Relaxed structures: I4/mmm ZrAl3(001) on P4/mbm YB4(110)

5 cells of ZrAl3(001) on 2 of YB4(110), with [010] along [001]; the film is strained by +0.5% and +0.5% in the plane and −0.2% along its normal. The learned potential PET-MAD placed the film on the substrate, for up to three pairs of terminations. DFT then relaxed up to 6 Å on each side of the interface, with the rest of the substrate held and the rest of the film rigid, and the same atoms of each slab alone.

The interface (60 Al, 96 B, 24 Y and 20 Zr atoms), relaxed in r2SCAN+rVV10:
200
Lattice="4.0133 0 0 0 20.0702 0 0 0 43.2" pbc="T T F"
Y 4.012 0.631 6.545
Y 0.004 4.388 6.543
Y 4.012 10.666 6.545
Y 0.004 14.423 6.543
B 2.005 6.753 6.564
B 2.002 8.311 6.559
B 2.005 16.788 6.564
B 2.002 18.346 6.559
B 1.978 2.51 7.272
B 1.978 12.545 7.272
B 2.006 5.656 7.788
B 2.003 9.399 7.791
B 2.006 15.691 7.788
B 2.003 19.434 7.791
B 2.005 1.088 8.19
B 2.006 3.932 8.189
B 2.005 11.123 8.19
B 2.006 13.967 8.189
Y 4.013 7.526 8.262
Y 4.013 17.562 8.262
B 0.808 0.005 8.914
B 3.203 0.007 8.914
B 0.81 5.015 8.913
B 3.206 5.014 8.913
B 0.808 10.04 8.914
B 3.203 10.042 8.914
B 3.206 15.049 8.913
B 0.81 15.05 8.913
Y 0.006 2.511 9.546
Y 0.006 12.546 9.546
B 2.008 6.075 9.609
B 2.006 8.98 9.609
B 2.008 16.111 9.609
B 2.006 19.015 9.609
B 2.006 0.69 9.983
B 2.008 4.329 9.981
B 2.006 10.725 9.983
B 2.008 14.364 9.981
B 2.008 7.527 10.517
B 2.008 17.562 10.517
B 2.007 1.634 11.404
B 2.007 3.384 11.404
Y 0 5.697 11.404
Y 0 9.355 11.404
B 2.007 11.669 11.404
B 2.007 13.419 11.404
Y 0 15.732 11.404
Y 0 19.391 11.404
B 2.007 7.526 12.279
B 2.007 17.562 12.279
B 2.007 0.69 12.837
B 2.007 4.328 12.837
B 2.007 10.725 12.837
B 2.007 14.363 12.837
Y 0 2.509 13.233
B 2.007 6.094 13.223
B 2.007 8.959 13.223
Y 0 12.544 13.233
B 2.007 16.129 13.223
B 2.007 18.994 13.223
B 0.815 0 13.913
B 3.198 0 13.913
B 0.815 5.018 13.913
B 3.198 5.018 13.913
B 0.815 10.035 13.913
B 3.198 10.035 13.913
B 0.815 15.053 13.913
B 3.198 15.053 13.913
B 2.007 1.076 14.603
B 2.007 3.942 14.603
Y 0 7.526 14.592
B 2.007 11.111 14.603
B 2.007 13.977 14.603
Y 0 17.562 14.592
B 2.007 5.707 14.989
B 2.007 9.345 14.989
B 2.007 15.743 14.989
B 2.007 19.38 14.989
B 1.966 2.509 15.527
B 2.066 12.544 15.551
Y 3.952 0.664 16.393
Y 3.952 4.354 16.393
B 1.993 6.644 16.44
B 2.02 8.402 16.438
Y 0.076 10.691 16.406
Y 0.076 14.396 16.407
B 2.02 16.686 16.438
B 1.993 18.444 16.44
B 1.897 2.509 17.264
B 2.147 12.544 17.308
B 1.902 5.667 17.858
B 2.125 9.362 17.866
B 2.125 15.726 17.866
B 1.902 19.421 17.858
B 1.87 1.081 18.205
B 1.87 3.936 18.205
B 2.16 11.097 18.239
B 2.16 13.991 18.239
Y 0.008 7.506 18.333
Y 0.008 17.582 18.333
B 0.668 0.029 18.946
B 0.668 4.989 18.946
B 3.054 0.046 18.985
B 3.054 4.971 18.985
B 3.346 10.022 18.959
B 0.958 10.071 18.964
B 0.958 15.017 18.964
B 3.345 15.066 18.959
Y 3.815 2.509 19.254
Y 0.261 12.544 19.395
B 1.853 6.026 19.627
B 2.108 8.987 19.628
B 2.107 16.101 19.628
B 1.852 19.062 19.627
B 1.795 0.792 20.004
B 1.795 4.225 20.003
B 2.198 10.727 20.061
B 2.197 14.36 20.061
B 1.881 17.583 20.35
B 1.883 7.504 20.35
Al 1.494 2.51 21.696
Zr 3.389 4.611 21.85
Zr 3.39 0.41 21.851
Zr 3.131 8.626 22.004
Al 1.035 10.643 22.039
Al 1.035 14.446 22.039
Zr 3.131 16.464 22.003
Zr 2.937 12.545 22.087
Al 1.251 6.645 22.185
Al 1.252 18.445 22.184
Al 3.342 2.51 23.879
Al 1.317 0.541 23.956
Al 1.316 4.479 23.955
Al 3.245 6.55 24.041
Al 3.245 18.54 24.041
Al 1.184 8.566 24.091
Al 3.114 10.553 24.11
Al 1.085 12.545 24.108
Al 3.114 14.536 24.11
Al 1.184 16.523 24.091
Zr 3.268 0.523 26.014
Zr 3.268 4.496 26.014
Al 1.268 2.51 26.129
Zr 3.209 8.532 26.103
Zr 3.161 12.545 26.116
Zr 3.21 16.558 26.103
Al 1.235 6.509 26.176
Al 1.235 18.581 26.176
Al 1.173 10.539 26.256
Al 1.173 14.551 26.256
Al 1.207 0.503 28.326
Al 3.214 2.51 28.326
Al 1.207 4.517 28.326
Al 3.214 6.524 28.326
Al 1.207 8.531 28.326
Al 3.214 10.538 28.326
Al 1.207 12.545 28.326
Al 3.214 14.552 28.326
Al 1.207 16.559 28.326
Al 3.214 18.566 28.326
Al 3.214 0.503 30.462
Al 3.214 4.517 30.462
Al 3.214 8.531 30.462
Al 3.214 12.545 30.462
Al 3.214 16.559 30.462
Zr 1.207 2.51 30.578
Zr 1.207 6.524 30.578
Zr 1.207 10.538 30.578
Zr 1.207 14.552 30.578
Zr 1.207 18.566 30.578
Al 1.203 0.503 32.589
Al 3.21 2.509 32.588
Al 1.203 4.517 32.589
Al 3.21 6.523 32.588
Al 1.203 8.531 32.589
Al 3.21 10.537 32.588
Al 1.203 12.545 32.589
Al 3.21 14.552 32.588
Al 1.203 16.559 32.589
Al 3.21 18.566 32.588
Zr 1.203 2.509 34.616
Zr 1.203 6.523 34.616
Zr 1.203 10.537 34.616
Zr 1.203 14.551 34.616
Zr 1.203 18.565 34.616
Al 3.209 0.503 34.715
Al 3.209 4.517 34.715
Al 3.209 8.531 34.715
Al 3.209 12.545 34.715
Al 3.209 16.559 34.715
Al 1.205 0.502 36.807
Al 3.208 2.509 36.809
Al 1.205 4.516 36.807
Al 3.208 6.523 36.809
Al 1.205 8.53 36.807
Al 3.208 10.537 36.809
Al 1.205 12.544 36.807
Al 3.208 14.551 36.809
Al 1.205 16.558 36.807
Al 3.208 18.565 36.809

The strained slab of I4/mmm ZrAl3(001) alone (60 Al and 20 Zr atoms), relaxed in r2SCAN+rVV10:
80
Lattice="4.0133 0 0 0 20.0702 0 0 0 28" pbc="T T F"
Al 1.424 2.516 6.542
Al 1.424 6.53 6.542
Al 1.424 10.544 6.542
Al 1.424 14.558 6.542
Al 1.424 18.572 6.542
Zr 3.43 0.508 6.716
Zr 3.43 4.523 6.716
Zr 3.43 8.537 6.716
Zr 3.43 12.551 6.716
Zr 3.43 16.565 6.716
Al 1.424 0.509 8.67
Al 3.43 2.516 8.665
Al 1.424 4.523 8.67
Al 3.43 6.53 8.665
Al 1.424 8.537 8.67
Al 3.43 10.544 8.665
Al 1.424 12.551 8.67
Al 3.43 14.558 8.665
Al 1.424 16.565 8.67
Al 3.43 18.572 8.665
Zr 3.43 0.509 10.699
Zr 3.43 4.523 10.699
Zr 3.43 8.537 10.699
Zr 3.43 12.551 10.699
Zr 3.43 16.565 10.699
Al 1.424 2.516 10.83
Al 1.424 6.53 10.83
Al 1.424 10.544 10.83
Al 1.424 14.558 10.83
Al 1.424 18.572 10.83
Al 1.424 0.509 12.955
Al 3.43 2.516 12.955
Al 1.424 4.523 12.955
Al 3.43 6.53 12.955
Al 1.424 8.537 12.955
Al 3.43 10.544 12.955
Al 1.424 12.551 12.955
Al 3.43 14.558 12.955
Al 1.424 16.565 12.955
Al 3.43 18.572 12.955
Al 3.43 0.509 15.091
Al 3.43 4.523 15.091
Al 3.43 8.537 15.091
Al 3.43 12.551 15.091
Al 3.43 16.565 15.091
Zr 1.424 2.516 15.207
Zr 1.424 6.53 15.207
Zr 1.424 10.544 15.207
Zr 1.424 14.558 15.207
Zr 1.424 18.572 15.207
Al 1.42 0.509 17.218
Al 3.427 2.516 17.217
Al 1.42 4.523 17.218
Al 3.427 6.53 17.217
Al 1.42 8.537 17.218
Al 3.427 10.544 17.217
Al 1.42 12.551 17.218
Al 3.427 14.558 17.217
Al 1.42 16.565 17.218
Al 3.427 18.572 17.217
Zr 1.42 2.516 19.245
Zr 1.42 6.53 19.245
Zr 1.42 10.544 19.245
Zr 1.42 14.558 19.245
Zr 1.42 18.572 19.245
Al 3.425 0.509 19.344
Al 3.425 4.523 19.344
Al 3.425 8.537 19.344
Al 3.425 12.551 19.344
Al 3.425 16.565 19.344
Al 1.422 0.508 21.436
Al 3.425 2.515 21.438
Al 1.422 4.522 21.436
Al 3.425 6.529 21.438
Al 1.422 8.536 21.436
Al 3.425 10.543 21.438
Al 1.422 12.55 21.436
Al 3.425 14.557 21.438
Al 1.422 16.564 21.436
Al 3.425 18.571 21.438

The interface (60 Al, 96 B, 24 Y and 20 Zr atoms), relaxed in r2SCAN+rVV10:
200
Lattice="4.0133 0 0 0 20.0702 0 0 0 44.8" pbc="T T F"
Y 4.012 0.631 7.286
Y 0.004 4.388 7.284
B 2.005 6.753 7.306
B 2.002 8.311 7.3
Y 4.012 10.666 7.286
Y 0.004 14.423 7.284
B 2.005 16.788 7.306
B 2.002 18.346 7.3
B 1.978 2.51 8.013
B 1.978 12.545 8.013
B 2.006 5.656 8.53
B 2.003 9.399 8.532
B 2.006 15.691 8.53
B 2.003 19.434 8.532
B 2.005 1.088 8.931
B 2.006 3.932 8.93
B 2.005 11.123 8.931
B 2.006 13.967 8.93
Y 4.013 7.526 9.003
Y 4.013 17.562 9.003
B 0.808 0.005 9.656
B 3.203 0.007 9.655
B 0.81 5.015 9.654
B 3.206 5.014 9.654
B 0.808 10.04 9.656
B 3.203 10.042 9.655
B 3.206 15.049 9.654
B 0.81 15.05 9.654
Y 0.006 2.511 10.287
B 2.008 6.075 10.35
Y 0.006 12.546 10.287
B 2.008 16.111 10.35
B 2.006 8.98 10.35
B 2.006 19.015 10.35
B 2.006 0.69 10.724
B 2.008 4.329 10.723
B 2.006 10.725 10.724
B 2.008 14.364 10.723
B 2.008 7.527 11.258
B 2.008 17.562 11.258
B 2.007 1.634 12.145
B 2.007 3.384 12.145
Y 0 5.697 12.145
Y 0 9.355 12.145
B 2.007 11.669 12.145
B 2.007 13.419 12.145
Y 0 15.732 12.145
Y 0 19.391 12.145
B 2.007 7.526 13.02
B 2.007 17.562 13.02
B 2.007 0.69 13.578
B 2.007 4.328 13.578
B 2.007 10.725 13.578
B 2.007 14.363 13.578
Y 0 2.509 13.974
B 2.007 6.094 13.964
B 2.007 8.959 13.964
Y 0 12.544 13.974
B 2.007 16.129 13.964
B 2.007 18.994 13.964
B 0.815 0 14.654
B 3.198 0 14.654
B 0.815 5.018 14.654
B 3.198 5.018 14.654
B 0.815 10.035 14.654
B 3.198 10.035 14.654
B 0.815 15.053 14.654
B 3.198 15.053 14.654
B 2.007 1.076 15.344
B 2.007 3.942 15.344
Y 0 7.526 15.334
B 2.007 11.111 15.344
B 2.007 13.977 15.344
Y 0 17.562 15.334
B 2.007 5.707 15.73
B 2.007 9.345 15.73
B 2.007 15.743 15.73
B 2.007 19.38 15.73
B 2.008 2.509 16.26
B 2.008 12.544 16.323
Y 0.003 0.701 17.097
Y 0.003 4.317 17.097
B 2.005 6.678 17.144
B 2.005 18.41 17.144
B 2.008 8.424 17.189
Y 4.012 10.697 17.191
Y 4.012 14.392 17.191
B 2.008 16.664 17.189
B 2.008 2.509 17.979
B 2.006 12.544 18.118
B 2.01 5.69 18.524
B 2.011 19.399 18.524
B 2.007 9.355 18.655
B 2.007 15.733 18.655
B 2.011 1.088 18.897
B 2.011 3.93 18.898
Y 0.001 7.524 19.079
B 2.007 11.095 19.073
B 2.007 13.994 19.073
Y 0.001 17.564 19.079
B 0.818 0.023 19.584
B 3.208 0.022 19.576
B 0.818 4.995 19.585
B 3.207 4.997 19.576
B 0.813 10.01 19.775
B 3.199 10.01 19.775
B 0.813 15.078 19.775
B 3.199 15.078 19.776
Y 4.007 2.509 20.166
Y 0.014 12.544 20.244
B 2.014 6.003 20.294
B 2.014 19.086 20.293
B 2.009 8.917 20.409
B 2.009 16.172 20.409
B 2.017 0.702 20.613
B 2.016 4.316 20.614
B 2.005 10.669 20.925
B 2.005 14.418 20.924
B 2.012 7.386 21.172
B 2.011 17.702 21.172
Al 0.094 6.76 22.514
Al 0.095 18.333 22.514
Al 2.083 12.548 22.596
Al 2.117 0.665 22.701
Al 2.117 4.36 22.702
Al 0.116 10.554 22.695
Al 0.116 14.54 22.696
Al 2.109 8.628 22.817
Al 2.11 16.466 22.819
Al 0.096 2.513 23.051
Zr 0.099 0.389 24.819
Zr 0.098 4.636 24.819
Al 2.103 6.613 24.756
Zr 0.096 8.623 24.839
Al 2.099 10.593 24.835
Zr 0.09 12.547 24.751
Al 2.099 14.501 24.835
Zr 0.096 16.472 24.84
Al 2.103 18.482 24.756
Al 2.104 2.512 24.868
Al 2.105 0.475 26.875
Al 0.098 2.513 26.895
Al 2.105 4.55 26.875
Al 0.098 6.566 26.879
Al 2.103 8.554 26.894
Al 0.096 10.567 26.892
Al 2.101 12.547 26.884
Al 0.096 14.528 26.893
Al 2.103 16.541 26.894
Al 0.098 18.53 26.879
Zr 0.098 0.506 28.905
Zr 0.098 4.52 28.905
Zr 0.098 8.534 28.905
Zr 0.098 12.548 28.905
Zr 0.098 16.562 28.905
Al 2.104 2.513 29.021
Al 2.104 6.527 29.021
Al 2.104 10.541 29.021
Al 2.104 14.555 29.021
Al 2.104 18.569 29.021
Al 2.104 0.506 31.156
Al 0.098 2.513 31.156
Al 2.104 4.52 31.156
Al 0.098 6.527 31.156
Al 2.104 8.534 31.156
Al 0.098 10.541 31.156
Al 2.104 12.548 31.156
Al 0.098 14.555 31.156
Al 2.104 16.562 31.156
Al 0.098 18.569 31.156
Al 0.1 0.504 33.242
Al 0.1 4.518 33.242
Al 0.1 8.532 33.242
Al 0.1 12.546 33.242
Al 0.1 16.56 33.242
Zr 2.108 2.511 33.409
Zr 2.108 6.525 33.409
Zr 2.108 10.539 33.409
Zr 2.108 14.553 33.409
Zr 2.108 18.567 33.409
Al 2.104 0.505 35.423
Al 0.098 2.514 35.423
Al 2.104 4.519 35.423
Al 0.098 6.528 35.423
Al 2.104 8.533 35.423
Al 0.098 10.542 35.423
Al 2.104 12.547 35.423
Al 0.098 14.556 35.423
Al 2.104 16.561 35.423
Al 0.098 18.57 35.423
Zr 2.102 2.51 37.373
Zr 2.102 6.524 37.373
Zr 2.102 10.539 37.373
Zr 2.102 14.553 37.373
Zr 2.102 18.567 37.373
Al 0.094 0.507 37.557
Al 0.094 4.521 37.557
Al 0.094 8.535 37.557
Al 0.094 12.549 37.557
Al 0.094 16.563 37.557

The strained slab of I4/mmm ZrAl3(001) alone (60 Al and 20 Zr atoms), relaxed in r2SCAN+rVV10:
80
Lattice="4.0133 0 0 0 20.0702 0 0 0 28" pbc="T T F"
Al 2.108 0.51 6.579
Al 0.101 2.517 6.588
Al 2.108 4.524 6.579
Al 0.101 6.531 6.588
Al 2.108 8.538 6.579
Al 0.101 10.545 6.588
Al 2.108 12.552 6.579
Al 0.101 14.559 6.588
Al 2.108 16.566 6.579
Al 0.101 18.573 6.588
Zr 0.101 0.51 8.704
Al 2.108 2.517 8.672
Zr 0.101 4.524 8.704
Al 2.108 6.531 8.672
Zr 0.101 8.538 8.704
Al 2.108 10.545 8.672
Zr 0.101 12.552 8.704
Al 2.108 14.559 8.672
Zr 0.101 16.566 8.704
Al 2.108 18.573 8.672
Al 2.108 0.51 10.773
Al 0.102 2.517 10.773
Al 2.108 4.524 10.773
Al 0.102 6.531 10.773
Al 2.108 8.538 10.773
Al 0.102 10.545 10.773
Al 2.108 12.552 10.773
Al 0.102 14.559 10.773
Al 2.108 16.566 10.773
Al 0.102 18.573 10.773
Zr 0.102 0.51 12.789
Zr 0.102 4.524 12.789
Zr 0.102 8.538 12.789
Zr 0.102 12.552 12.789
Zr 0.102 16.566 12.789
Al 2.108 2.517 12.905
Al 2.108 6.531 12.905
Al 2.108 10.545 12.905
Al 2.108 14.559 12.905
Al 2.108 18.573 12.905
Al 2.108 0.51 15.04
Al 0.102 2.517 15.04
Al 2.108 4.524 15.04
Al 0.102 6.531 15.04
Al 2.108 8.538 15.04
Al 0.102 10.545 15.04
Al 2.108 12.552 15.04
Al 0.102 14.559 15.04
Al 2.108 16.566 15.04
Al 0.102 18.573 15.04
Al 0.105 0.508 17.126
Al 0.105 4.522 17.126
Al 0.105 8.537 17.126
Al 0.105 12.551 17.126
Al 0.105 16.565 17.126
Zr 2.112 2.515 17.293
Zr 2.112 6.529 17.293
Zr 2.112 10.543 17.293
Zr 2.112 14.557 17.293
Zr 2.112 18.571 17.293
Al 2.108 0.51 19.307
Al 0.102 2.518 19.307
Al 2.108 4.524 19.307
Al 0.102 6.532 19.307
Al 2.108 8.538 19.307
Al 0.102 10.546 19.307
Al 2.108 12.552 19.307
Al 0.102 14.56 19.307
Al 2.108 16.566 19.307
Al 0.102 18.575 19.307
Zr 2.107 2.515 21.257
Zr 2.107 6.529 21.257
Zr 2.107 10.543 21.257
Zr 2.107 14.557 21.257
Zr 2.107 18.571 21.257
Al 0.099 0.511 21.441
Al 0.099 4.526 21.441
Al 0.099 8.54 21.441
Al 0.099 12.554 21.441
Al 0.099 16.568 21.441

The interface (60 Al, 96 B, 24 Y and 20 Zr atoms), relaxed in r2SCAN+rVV10:
200
Lattice="4.0133 0 0 0 20.0702 0 0 0 44.8" pbc="T T F"
B 2.006 7.525 6.864
B 2.006 17.56 6.864
B 2.005 0.758 7.028
B 2.004 4.258 7.025
B 2.005 10.793 7.028
B 2.004 14.293 7.025
Y 4.006 2.507 7.287
B 2.005 5.996 7.306
B 2.003 9.053 7.311
Y 4.006 12.542 7.287
B 2.005 16.031 7.306
B 2.003 19.088 7.311
B 0.808 0.058 8.02
B 3.201 0.056 8.021
B 0.808 4.958 8.019
B 3.2 4.958 8.021
B 0.808 10.093 8.02
B 3.201 10.091 8.021
B 0.808 14.993 8.019
B 3.2 14.993 8.021
Y 4.009 7.526 8.694
Y 4.009 17.561 8.694
B 2.004 1.082 8.78
B 2.003 3.931 8.779
B 2.004 11.117 8.78
B 2.003 13.966 8.779
B 2.003 5.668 9.128
B 2.005 9.383 9.129
B 2.003 15.703 9.128
B 2.005 19.419 9.129
B 2.005 2.506 9.711
B 2.005 12.541 9.711
Y 4.011 0.666 10.534
Y 4.013 4.344 10.533
B 2.003 6.652 10.548
B 2.005 8.401 10.549
Y 4.011 10.701 10.534
Y 4.013 14.379 10.533
B 2.003 16.687 10.548
B 2.005 18.436 10.549
B 2.003 2.509 11.444
B 2.003 12.544 11.444
B 2.007 5.707 11.99
B 2.007 9.345 11.99
B 2.007 15.743 11.99
B 2.007 19.38 11.99
B 2.007 1.076 12.376
B 2.007 3.942 12.376
Y 0 7.526 12.386
B 2.007 11.111 12.376
B 2.007 13.977 12.376
Y 0 17.562 12.386
B 0.815 0 13.066
B 3.198 0 13.066
B 0.815 5.018 13.066
B 3.198 5.018 13.066
B 0.815 10.035 13.066
B 3.198 10.035 13.066
B 0.815 15.053 13.066
B 3.198 15.053 13.066
Y 0 2.509 13.746
Y 0 12.544 13.746
B 2.007 6.094 13.756
B 2.007 8.959 13.756
B 2.007 16.129 13.756
B 2.007 18.994 13.756
B 2.007 0.69 14.142
B 2.007 4.328 14.142
B 2.007 10.725 14.142
B 2.007 14.363 14.142
B 2.007 7.526 14.7
B 2.007 17.562 14.7
B 2.007 1.645 15.563
B 2.007 3.389 15.582
Y 0 5.675 15.595
Y 0 9.376 15.595
B 2.006 11.665 15.582
B 2.007 13.409 15.564
Y 0 15.709 15.572
Y 0 19.413 15.572
B 2.005 17.562 16.436
B 2.006 7.527 16.468
B 2.007 0.683 16.976
B 2.007 4.328 17.028
B 2.007 10.726 17.027
B 2.007 14.372 16.977
B 2.007 16.122 17.343
B 2.007 19.003 17.343
Y 0.001 2.508 17.439
B 2.007 6.085 17.407
B 2.007 8.97 17.407
Y 0.001 12.546 17.438
B 0.818 15.064 18.045
B 3.197 15.064 18.045
B 0.818 20.061 18.045
B 3.197 20.061 18.045
B 0.818 5.016 18.112
B 3.197 5.016 18.112
B 0.818 10.038 18.111
B 3.197 10.038 18.111
Y 0.001 7.527 18.676
Y 0.001 17.562 18.716
B 2.007 1.079 18.753
B 2.007 3.917 18.817
B 2.007 11.137 18.816
B 2.007 13.975 18.752
B 2.008 15.738 19.145
B 2.008 19.386 19.144
B 2.008 5.702 19.207
B 2.008 9.353 19.208
B 2.007 2.46 19.706
B 2.008 12.594 19.703
Y 0.001 0.544 20.464
Y 0.001 4.368 20.547
Y 0.001 10.689 20.545
Y 0.001 14.508 20.462
B 2.008 16.724 20.469
B 2.008 18.402 20.468
B 2.008 6.596 20.676
B 2.008 8.461 20.678
Al 0.001 7.532 21.716
Zr 2.008 17.576 22.731
Zr 2.008 1.71 23.055
Zr 2.008 13.368 23.058
Zr 2.008 5.686 23.163
Zr 2.008 9.388 23.164
Al 0.002 15.483 23.256
Al 0.002 19.667 23.261
Al 0.002 3.664 23.375
Al 0.002 11.412 23.371
Al 2.008 15.556 25.1
Al 0.002 17.574 25.076
Al 2.008 19.594 25.103
Al 0.002 1.555 25.186
Al 2.008 3.581 25.245
Al 2.008 11.495 25.244
Al 0.002 13.524 25.184
Al 0.002 5.602 25.261
Al 2.008 7.538 25.261
Al 0.002 9.475 25.26
Zr 2.008 1.514 27.24
Zr 2.008 13.564 27.238
Zr 2.008 17.574 27.19
Zr 2.008 5.54 27.29
Zr 2.008 9.538 27.289
Al 0.002 15.575 27.332
Al 0.002 19.574 27.333
Al 0.002 3.534 27.361
Al 0.002 7.539 27.412
Al 0.002 11.545 27.361
Al 0.002 1.518 29.495
Al 2.008 3.525 29.495
Al 0.002 5.532 29.495
Al 2.008 7.539 29.495
Al 0.002 9.546 29.495
Al 2.008 11.553 29.495
Al 0.002 13.56 29.495
Al 2.008 15.567 29.495
Al 0.002 17.574 29.495
Al 2.008 19.581 29.495
Al 2.008 1.518 31.63
Al 2.008 5.532 31.63
Al 2.008 9.546 31.63
Al 2.008 13.56 31.63
Al 2.008 17.574 31.63
Zr 0.001 3.525 31.746
Zr 0.001 7.539 31.746
Zr 0.001 11.553 31.746
Zr 0.001 15.567 31.746
Zr 0.001 19.581 31.746
Al 4.011 1.518 33.757
Al 2.005 3.524 33.756
Al 4.011 5.532 33.757
Al 2.005 7.538 33.756
Al 4.011 9.546 33.757
Al 2.005 11.552 33.756
Al 4.011 13.56 33.757
Al 2.005 15.566 33.756
Al 4.011 17.574 33.757
Al 2.005 19.581 33.756
Zr 4.011 3.524 35.784
Zr 4.011 7.538 35.784
Zr 4.011 11.552 35.784
Zr 4.011 15.566 35.784
Zr 4.011 19.58 35.784
Al 2.003 1.518 35.884
Al 2.003 5.532 35.884
Al 2.003 9.546 35.884
Al 2.003 13.56 35.884
Al 2.003 17.574 35.884
Al 4.013 1.517 37.976
Al 2.002 3.524 37.977
Al 4.013 5.531 37.976
Al 2.002 7.538 37.977
Al 4.013 9.545 37.976
Al 2.002 11.552 37.977
Al 4.013 13.559 37.976
Al 2.002 15.566 37.977
Al 4.013 17.573 37.976
Al 2.002 19.58 37.977

The slab of P4/mbm YB4(110) alone (96 B and 24 Y atoms), relaxed in r2SCAN+rVV10:
120
Lattice="4.0133 0 0 0 20.0702 0 0 0 26.88" pbc="T T F"
B 2.006 7.525 6.653
B 2.006 17.56 6.653
B 2.005 0.758 6.817
B 2.004 4.258 6.814
B 2.005 10.793 6.817
B 2.004 14.293 6.814
Y 4.006 2.507 7.076
B 2.005 5.996 7.095
B 2.003 9.053 7.099
Y 4.006 12.542 7.076
B 2.005 16.031 7.095
B 2.003 19.088 7.099
B 0.808 0.058 7.809
B 3.201 0.056 7.81
B 0.808 4.958 7.808
B 3.2 4.958 7.809
B 0.808 10.093 7.809
B 3.201 10.091 7.81
B 0.808 14.993 7.808
B 3.2 14.993 7.809
Y 4.009 7.526 8.483
Y 4.009 17.561 8.483
B 2.004 1.082 8.569
B 2.003 3.931 8.568
B 2.004 11.117 8.569
B 2.003 13.966 8.568
B 2.003 5.668 8.916
B 2.005 9.383 8.918
B 2.003 15.703 8.916
B 2.005 19.419 8.918
B 2.005 2.506 9.5
B 2.005 12.541 9.5
Y 4.011 0.666 10.322
Y 4.013 4.344 10.322
B 2.003 6.652 10.337
B 2.005 8.401 10.338
Y 4.011 10.701 10.322
Y 4.013 14.379 10.322
B 2.003 16.687 10.337
B 2.005 18.436 10.338
B 2.003 2.509 11.233
B 2.003 12.544 11.233
B 2.007 5.707 11.779
B 2.007 9.345 11.779
B 2.007 15.743 11.779
B 2.007 19.38 11.779
B 2.007 1.076 12.165
B 2.007 3.942 12.165
Y 0 7.526 12.175
B 2.007 11.111 12.165
B 2.007 13.977 12.165
Y 0 17.562 12.175
B 0.815 0 12.855
B 3.198 0 12.855
B 0.815 5.018 12.855
B 3.198 5.018 12.855
B 0.815 10.035 12.855
B 3.198 10.035 12.855
B 0.815 15.053 12.855
B 3.198 15.053 12.855
Y 0 2.509 13.535
B 2.007 6.094 13.545
B 2.007 8.959 13.545
Y 0 12.544 13.535
B 2.007 16.129 13.545
B 2.007 18.994 13.545
B 2.007 0.69 13.931
B 2.007 4.328 13.931
B 2.007 10.725 13.931
B 2.007 14.363 13.931
B 2.007 7.526 14.489
B 2.007 17.562 14.489
B 2.006 1.639 15.355
B 2.007 3.379 15.356
Y 0 5.67 15.389
Y 0 9.382 15.389
B 2.006 11.674 15.355
B 2.007 13.414 15.356
Y 0 15.705 15.389
Y 0 19.417 15.389
B 2.006 7.527 16.245
B 2.006 17.562 16.245
B 2.007 0.679 16.779
B 2.007 4.339 16.779
B 2.007 10.714 16.779
B 2.007 14.374 16.779
Y 0.001 2.509 17.186
B 2.007 6.071 17.152
B 2.007 8.982 17.152
Y 0.001 12.544 17.186
B 2.007 16.106 17.152
B 2.007 19.017 17.152
B 0.814 0.011 17.867
B 3.201 0.01 17.867
B 0.814 5.007 17.867
B 3.201 5.007 17.867
B 0.814 10.046 17.867
B 3.201 10.046 17.867
B 0.814 15.042 17.867
B 3.201 15.042 17.867
Y 0.001 7.526 18.508
Y 0.001 17.561 18.508
B 2.007 1.096 18.584
B 2.007 3.922 18.585
B 2.007 11.131 18.584
B 2.007 13.957 18.585
B 2.007 5.64 18.999
B 2.007 9.413 18.998
B 2.007 15.675 18.999
B 2.007 19.448 18.998
B 2.007 2.509 19.507
B 2.007 12.544 19.507
Y 0.001 0.648 20.227
Y 0.001 4.369 20.227
B 2.007 6.756 20.194
B 2.007 8.298 20.195
Y 0.001 10.683 20.227
Y 0.001 14.404 20.227
B 2.007 16.791 20.194
B 2.007 18.333 20.195
